Relaxed structures: Fm-3m NaCl(100) on Fm-3m BaTe(100)

8 cells of NaCl(100) on 5 of BaTe(100), with [010] along [01-3]; the film is strained by +0.0% and +0.0% in the plane and +0.3% along its normal. The learned potential PET-MAD placed the film on the substrate, for up to three pairs of terminations. DFT then relaxed up to 6 Å on each side of the interface, with the rest of the substrate held and the rest of the film rigid, and the same atoms of each slab alone.

The interface (30 Ba, 56 Cl, 56 Na and 30 Te atoms), relaxed in r2SCAN+rVV10:
172
Lattice="4.9642 9.9285 0 -9.9285 4.9642 0 0 0 51.2" pbc="T T F"
Te -9.924 4.969 6.797
Te -4.959 4.969 6.797
Te 0.005 4.969 6.797
Te -4.959 9.933 6.797
Te 0.005 9.933 6.797
Ba -2.476 2.485 6.877
Ba -7.44 7.449 6.877
Ba -2.476 7.449 6.877
Ba 2.488 7.449 6.877
Ba -2.476 12.414 6.877
Te -2.478 2.489 10.298
Ba -9.922 4.97 10.278
Ba -4.958 4.97 10.278
Ba 0.006 4.97 10.278
Te -7.443 7.453 10.298
Te -2.478 7.453 10.298
Te 2.486 7.453 10.298
Ba -4.958 9.934 10.278
Ba 0.007 9.934 10.278
Te -2.478 12.417 10.298
Te 0 0 13.8
Ba -2.482 2.482 13.8
Te -4.964 4.964 13.8
Te 0 4.964 13.8
Ba -7.446 7.446 13.8
Ba -2.482 7.446 13.8
Ba 2.482 7.446 13.8
Te -4.964 9.928 13.8
Te 0 9.928 13.8
Ba -2.482 12.411 13.8
Ba 0 0 17.31
Te -2.482 2.482 17.31
Ba -4.964 4.964 17.31
Ba 0 4.964 17.31
Te -7.446 7.446 17.31
Te -2.482 7.446 17.31
Te 2.482 7.446 17.31
Ba -4.964 9.928 17.31
Ba 0 9.928 17.31
Te -2.482 12.411 17.31
Ba -2.49 2.468 20.809
Te -9.926 4.962 20.818
Te -4.968 4.953 20.822
Te -0.008 4.962 20.766
Ba -7.446 7.443 20.814
Ba -2.501 7.44 20.817
Ba 2.472 7.454 20.821
Te -4.979 9.934 20.829
Te -0.014 9.916 20.834
Ba -2.484 12.405 20.824
Ba -0.031 4.957 24.208
Te -2.454 2.445 24.264
Ba -4.933 4.917 24.311
Ba -9.895 5.012 24.294
Te -2.539 7.398 24.286
Te -7.443 7.482 24.285
Te 2.432 7.473 24.305
Ba -0.033 9.872 24.325
Ba -5.036 9.955 24.301
Te -2.477 12.399 24.292
Na -1.683 2.486 27.438
Cl -0.192 4.917 27.415
Cl -4.141 3.91 27.54
Cl -9.173 5.971 27.53
Na -2.621 6.372 27.481
Na 1.211 7.357 27.509
Na -7.679 8.425 27.468
Cl -1.253 8.825 27.641
Cl 2.162 9.921 27.645
Cl -6.27 10.87 27.628
Cl -5.155 7.382 27.667
Na -6.659 4.94 27.835
Na -3.769 9.821 27.938
Na -0.282 11.359 27.886
Na -5.33 13.416 27.864
Cl -2.803 12.37 27.997
Cl -1.536 2.479 30.355
Na -3.978 3.771 30.437
Na -0.236 4.911 30.386
Na -9.03 6.145 30.435
Cl -2.676 6.197 30.376
Cl 1.045 7.358 30.383
Cl -7.731 8.578 30.371
Na 2.21 9.898 30.445
Cl -6.498 4.955 30.521
Na -5.204 7.387 30.453
Na -1.394 8.65 30.464
Na -6.444 11.025 30.459
Cl -0.224 11.183 30.547
Cl -5.279 13.579 30.537
Cl -3.932 9.834 30.574
Na -2.756 12.373 30.614
Na -1.495 2.435 33.263
Cl -3.977 3.676 33.263
Na -6.459 4.917 33.263
Cl -0.254 4.917 33.263
Cl -8.941 6.158 33.263
Na -2.736 6.158 33.263
Cl -5.218 7.399 33.263
Na 0.987 7.399 33.263
Na -7.7 8.64 33.263
Cl -1.495 8.64 33.263
Na -3.977 9.881 33.263
Cl 2.229 9.881 33.263
Cl -6.459 11.122 33.263
Na -0.254 11.122 33.263
Cl -2.736 12.363 33.263
Na -5.218 13.604 33.263
Cl -1.495 2.435 36.046
Na -3.977 3.676 36.046
Cl -6.459 4.917 36.046
Na -0.254 4.917 36.046
Na -8.941 6.158 36.046
Cl -2.736 6.158 36.046
Na -5.218 7.399 36.046
Cl 0.987 7.399 36.046
Cl -7.7 8.64 36.046
Na -1.495 8.64 36.046
Cl -3.977 9.881 36.046
Na 2.229 9.881 36.046
Na -6.459 11.122 36.046
Cl -0.254 11.122 36.046
Na -2.736 12.363 36.046
Cl -5.218 13.604 36.046
Na -1.495 2.435 38.829
Cl -3.977 3.676 38.829
Na -6.459 4.917 38.829
Cl -0.254 4.917 38.829
Cl -8.941 6.158 38.829
Na -2.736 6.158 38.829
Cl -5.218 7.399 38.829
Na 0.987 7.399 38.829
Na -7.7 8.64 38.829
Cl -1.495 8.64 38.829
Na -3.977 9.881 38.829
Cl 2.229 9.881 38.829
Cl -6.459 11.122 38.829
Na -0.254 11.122 38.829
Cl -2.736 12.363 38.829
Na -5.218 13.604 38.829
Cl -1.492 2.434 41.6
Na -3.965 3.681 41.629
Cl -6.456 4.916 41.6
Na -0.242 4.922 41.629
Na -8.929 6.163 41.629
Cl -2.733 6.157 41.6
Na -5.206 7.404 41.629
Cl 0.99 7.398 41.6
Cl -7.697 8.64 41.6
Na -1.483 8.645 41.629
Cl -3.974 9.881 41.6
Na 2.24 9.886 41.629
Na -6.447 11.127 41.629
Cl -0.251 11.122 41.6
Na -2.724 12.368 41.629
Cl -5.215 13.604 41.6
Na -1.49 2.434 44.339
Na -6.454 4.916 44.339
Na -2.731 6.157 44.339
Na 0.992 7.398 44.339
Na -7.695 8.639 44.339
Na -3.972 9.88 44.339
Na -0.249 11.121 44.339
Na -5.213 13.603 44.339
Cl -3.973 3.673 44.447
Cl -0.25 4.914 44.447
Cl -8.937 6.155 44.447
Cl -5.214 7.397 44.447
Cl -1.491 8.638 44.447
Cl 2.232 9.879 44.447
Cl -6.455 11.12 44.447
Cl -2.732 12.361 44.447

The strained slab of Fm-3m NaCl(100) alone (56 Cl and 56 Na atoms), relaxed in r2SCAN+rVV10:
112
Lattice="4.9642 9.9285 0 -9.9285 4.9642 0 0 0 30.24" pbc="T T F"
Cl -3.976 3.67 6.725
Cl -0.254 4.911 6.722
Cl -8.942 6.151 6.725
Cl -5.219 7.392 6.725
Cl -1.497 8.633 6.724
Cl 2.229 9.875 6.726
Cl -6.46 11.115 6.722
Cl -2.737 12.357 6.723
Na -1.493 2.429 6.833
Na -6.458 4.909 6.83
Na -2.738 6.152 6.835
Na 0.989 7.395 6.835
Na -7.698 8.632 6.832
Na -3.975 9.874 6.833
Na -0.253 11.115 6.832
Na -5.216 13.6 6.833
Na -3.975 3.672 9.53
Na -0.257 4.911 9.528
Na -8.944 6.15 9.531
Na -5.219 7.394 9.529
Na -1.498 8.638 9.532
Na 2.228 9.876 9.532
Na -6.464 11.115 9.528
Na -2.737 12.359 9.532
Cl -1.497 2.432 9.565
Cl -6.461 4.91 9.564
Cl -2.739 6.155 9.567
Cl 0.982 7.394 9.565
Cl -7.704 8.634 9.565
Cl -3.981 9.877 9.565
Cl -0.255 11.115 9.564
Cl -5.223 13.598 9.565
Na -1.502 2.431 12.335
Cl -3.984 3.672 12.335
Na -6.466 4.913 12.335
Cl -0.26 4.913 12.335
Cl -8.948 6.154 12.335
Na -2.743 6.154 12.335
Cl -5.225 7.395 12.335
Na 0.981 7.395 12.335
Na -7.707 8.636 12.335
Cl -1.502 8.636 12.335
Na -3.984 9.877 12.335
Cl 2.222 9.877 12.335
Cl -6.466 11.118 12.335
Na -0.261 11.118 12.335
Cl -2.743 12.359 12.335
Na -5.225 13.6 12.335
Cl -1.502 2.431 15.118
Na -3.984 3.672 15.118
Cl -6.466 4.913 15.118
Na -0.26 4.913 15.118
Na -8.948 6.154 15.118
Cl -2.743 6.154 15.118
Na -5.225 7.395 15.118
Cl 0.981 7.395 15.118
Cl -7.707 8.636 15.118
Na -1.502 8.636 15.118
Cl -3.984 9.877 15.118
Na 2.222 9.877 15.118
Na -6.466 11.118 15.118
Cl -0.261 11.118 15.118
Na -2.743 12.359 15.118
Cl -5.225 13.6 15.118
Na -1.502 2.431 17.901
Cl -3.984 3.672 17.901
Na -6.466 4.913 17.901
Cl -0.26 4.913 17.901
Cl -8.948 6.154 17.901
Na -2.743 6.154 17.901
Cl -5.225 7.395 17.901
Na 0.981 7.395 17.901
Na -7.707 8.636 17.901
Cl -1.502 8.636 17.901
Na -3.984 9.877 17.901
Cl 2.222 9.877 17.901
Cl -6.466 11.118 17.901
Na -0.261 11.118 17.901
Cl -2.743 12.359 17.901
Na -5.225 13.6 17.901
Cl -1.499 2.43 20.671
Na -3.972 3.676 20.701
Cl -6.463 4.912 20.671
Na -0.249 4.918 20.701
Na -8.936 6.159 20.701
Cl -2.74 6.153 20.671
Na -5.213 7.4 20.701
Cl 0.983 7.394 20.671
Cl -7.704 8.635 20.671
Na -1.49 8.641 20.701
Cl -3.981 9.876 20.671
Na 2.234 9.882 20.701
Na -6.454 11.123 20.701
Cl -0.258 11.117 20.671
Na -2.731 12.364 20.701
Cl -5.222 13.6 20.671
Na -1.497 2.429 23.411
Na -6.461 4.912 23.411
Na -2.738 6.153 23.411
Na 0.986 7.394 23.411
Na -7.702 8.635 23.411
Na -3.979 9.876 23.411
Na -0.256 11.117 23.411
Na -5.22 13.599 23.411
Cl -3.98 3.669 23.518
Cl -0.257 4.91 23.518
Cl -8.944 6.151 23.518
Cl -5.221 7.392 23.518
Cl -1.498 8.633 23.518
Cl 2.225 9.874 23.518
Cl -6.462 11.116 23.518
Cl -2.739 12.357 23.518
